Relaxed structures from a DFT study of the aqueous cleavage of the Ga-O bond of [Ga(OH)3-OSi(OH)3]⁻ (a cluster model of a silicate of Ga) by H2O2 (keeping its O-O bond); 3 further explicit waters

They can include metastable forms and fragments. Learned potentials proposed many of the starting structures.

The reactants' complex (1 Ga, 14 H, 12 O and 1 Si atoms, charge -1, singlet), relaxed in B3LYP-D4 in a continuum of water:
28
pbc="F F F"
O -1.362 -1.867 -1.822
Si -0.005 -0.951 -1.698
O 1.051 -1.76 -0.722
O 0.695 -0.911 -3.189
O -0.306 0.524 -1.138
Ga -0.636 1.246 0.544
O 0.209 0.326 1.922
O 0.088 2.951 0.399
O -2.47 1.141 0.89
O 2.952 -0.051 0.244
O 2.789 0.145 1.665
O -2.879 -1.476 0.43
O 2.572 2.473 -0.53
O -0.512 -2.418 1.618
H -1.998 -1.783 -1.07
H 1.772 -1.194 -0.345
H 0.229 -0.439 -3.895
H -0.086 -0.609 1.953
H 0.076 3.435 1.238
H -2.984 1.681 0.27
H 2.832 0.877 -0.121
H 1.78 0.212 1.77
H -3.797 -1.758 0.555
H -2.85 -0.495 0.619
H 2.52 2.575 -1.492
H 1.663 2.71 -0.194
H -1.409 -2.214 1.274
H 0.066 -2.372 0.829

The products' complex (1 Ga, 14 H, 12 O and 1 Si atoms, charge -1, singlet), relaxed in B3LYP-D4 in a continuum of water:
28
pbc="F F F"
O -0.698 -0.73 4.268
Si -0.554 -0.595 2.639
O -1.946 -1.069 1.93
O 0.722 -1.49 2.158
O -0.27 0.996 2.354
Ga -0.263 -0.841 -1.508
O -0.088 -1.286 -3.303
O -1.794 -1.482 -0.673
O 1.12 -1.478 -0.442
O -0.4 1.056 -1.46
O 0.888 1.709 -1.621
O 2.008 0.425 -3.898
O 1.953 1.618 0.846
O -1.723 2.233 0.532
H -0.751 -1.618 4.651
H -1.93 -1.23 0.939
H 0.916 -1.5 1.172
H 0.074 -2.235 -3.42
H -2.605 -1.236 -1.142
H 1.972 -1.083 -0.678
H -2.645 1.938 0.485
H 1.288 1.661 -0.706
H 1.786 0.986 -3.126
H 1.318 -0.276 -3.836
H 2.576 0.877 0.899
H 1.213 1.368 1.45
H -0.898 1.477 1.738
H -1.269 1.804 -0.248

An intermediate (1 Ga, 14 H, 12 O and 1 Si atoms, charge -1, singlet), relaxed in B3LYP-D4 in a continuum of water:
28
pbc="F F F"
O 2.495 0.536 2.673
Si 1.173 0.469 1.696
O 1.467 1.394 0.353
O 0.009 1.148 2.621
O 0.821 -1.032 1.228
Ga -0.352 -1.752 -0.003
O -1.983 -1.964 0.846
O -2.109 1.701 -0.758
O 0.37 -3.265 -0.801
O 0.649 0.084 -1.862
O -0.609 -0.509 -1.432
O -0.158 3.58 -0.036
O -2.474 0.584 1.743
O 1.881 -2.14 -2.71
H 3.353 0.332 2.273
H -1.453 2.41 -0.567
H 1.143 -0.683 -2.273
H -2.655 -2.371 0.279
H -1.566 0.923 -1.036
H 0.802 -3.85 -0.16
H 1.274 0.94 -0.507
H 0.206 4.092 -0.773
H 0.506 2.869 0.133
H -0.932 0.962 2.345
H -2.396 -0.366 1.48
H -2.442 1.059 0.876
H 1.381 -2.693 -2.048
H 1.597 -2.459 -3.579

An intermediate (1 Ga, 14 H, 12 O and 1 Si atoms, charge -1, singlet), relaxed in B3LYP-D4 in a continuum of water:
28
pbc="F F F"
O 0.014 0.819 2.92
Si -1.023 1.316 1.768
O -1.186 2.914 2.099
O -2.447 0.533 1.783
O -0.41 1.068 0.25
Ga -0.846 -0.517 -1.319
O -0.394 0.767 -2.577
O -2.557 -0.535 -0.551
O -1.016 -2.037 -2.489
O 0.56 -1.412 -0.3
O 0.808 -2.755 -0.816
O 0.776 -1.68 2.344
O 2.95 -0.244 -0.644
O 1.895 2.202 -0.254
H 0.33 -0.12 2.811
H -1.832 3.421 1.585
H -2.625 0.04 0.915
H -0.266 1.637 -2.174
H -3.019 -1.361 -0.757
H -0.702 -1.825 -3.38
H 2.068 -0.697 -0.542
H 0.179 -2.759 -1.599
H 0.123 -2.334 2.637
H 0.663 -1.623 1.354
H 2.392 1.369 -0.471
H 3.228 -0.433 -1.553
H 1.878 2.714 -1.078
H 0.46 1.533 0.038
